Relaxed crystal structures

Cu5Re2O10 (P-1), relaxed in r2SCAN:
{"group": "P-1", "cell": {"a": 5.288, "b": 5.292, "c": 9.584, "alpha": 90.24, "beta": 90.06, "gamma": 101.25}, "sites": [["Cu", "1a", 0, 0, 0], ["Cu", "1c", 0, 0.5, 0], ["Cu", "1d", 0.5, 0, 0], ["Cu", "2i", 0.1833, 0.7871, 0.7239], ["Re", "2i", 0.2684, 0.7843, 0.3617], ["O", "2i", 0.0829, 0.5505, 0.2558], ["O", "2i", 0.1368, 0.0584, 0.3573], ["O", "2i", 0.2084, 0.7949, 0.9285], ["O", "2i", 0.276, 0.68, 0.5341], ["O", "2i", 0.4198, 0.1388, 0.705]]}

Cu2ReO5 (C2/m), relaxed in r2SCAN:
{"group": "C2/m", "cell": {"a": 9.596, "b": 6.323, "c": 8.079, "beta": 117.46}, "sites": [["Cu", "4e", 0.25, 0.25, 0], ["Cu", "4i", 0.057, 0, 0.1914], ["Re", "4i", 0.6024, 0, 0.3359], ["O", "4i", 0.8493, 0, -0.0222], ["O", "4i", 0.6791, 0, 0.1792], ["O", "4i", 0.7512, 0, 0.5665], ["O", "8j", 0.4821, 0.2217, 0.2896]]}

Cu2ReO5 (P-1), relaxed in r2SCAN:
{"group": "P-1", "cell": {"a": 6.236, "b": 5.422, "c": 7.845, "alpha": 105.42, "beta": 115.77, "gamma": 64.79}, "sites": [["Cu", "1c", 0, 0.5, 0], ["Cu", "1d", 0.5, 0, 0], ["Cu", "2i", 0.0339, 0.073, 0.1907], ["Re", "2i", 0.6407, 0.5798, 0.3576], ["O", "2i", 0.8405, 0.8692, 0.9829], ["O", "2i", 0.6462, 0.7163, 0.1837], ["O", "2i", 0.8236, 0.6868, 0.585], ["O", "2i", 0.3262, 0.7055, 0.3392], ["O", "2i", 0.7348, 0.226, 0.2979]]}

Cu3Re2O9 (P21/m), relaxed in r2SCAN:
{"group": "P2_1/m", "cell": {"a": 7.942, "b": 7.288, "c": 7.95, "beta": 118.13}, "sites": [["Cu", "2a", 0, 0, 0], ["Cu", "2e", 0.3506, 0.25, 0.146], ["Cu", "2e", 0.1414, 0.25, 0.7905], ["Re", "2e", 0.8384, 0.25, 0.2799], ["Re", "2e", 0.5309, 0.25, 0.6823], ["O", "2e", 0.0789, 0.25, -0.0056], ["O", "4f", 0.9308, 0.0555, 0.2241], ["O", "2e", 0.9006, 0.25, 0.5198], ["O", "2e", 0.5902, 0.25, 0.1413], ["O", "4f", 0.6636, 0.0581, 0.8], ["O", "2e", 0.4875, 0.25, 0.4478], ["O", "2e", 0.3111, 0.25, 0.684]]}

Cu3Re2O9 (P-1), relaxed in r2SCAN:
{"group": "P-1", "cell": {"a": 7.983, "b": 7.255, "c": 7.93, "alpha": 90.67, "beta": 118.75, "gamma": 88.25}, "sites": [["Cu", "1a", 0, 0, 0], ["Cu", "1c", 0, 0.5, 0], ["Cu", "2i", 0.3493, 0.2424, 0.1473], ["Cu", "2i", 0.1423, 0.2469, 0.7896], ["Re", "2i", 0.8355, 0.2509, 0.2819], ["Re", "2i", 0.5285, 0.246, 0.6776], ["O", "2i", 0.0792, 0.2476, 0.9933], ["O", "2i", 0.9536, 0.0523, 0.2633], ["O", "2i", 0.8957, 0.4375, 0.186], ["O", "2i", 0.9007, 0.2931, 0.5206], ["O", "2i", 0.5893, 0.2219, 0.1498], ["O", "2i", 0.69, 0.0835, 0.8369], ["O", "2i", 0.6304, 0.4598, 0.748], ["O", "2i", 0.4849, 0.1978, 0.4461], ["O", "2i", 0.3124, 0.2442, 0.6842]]}
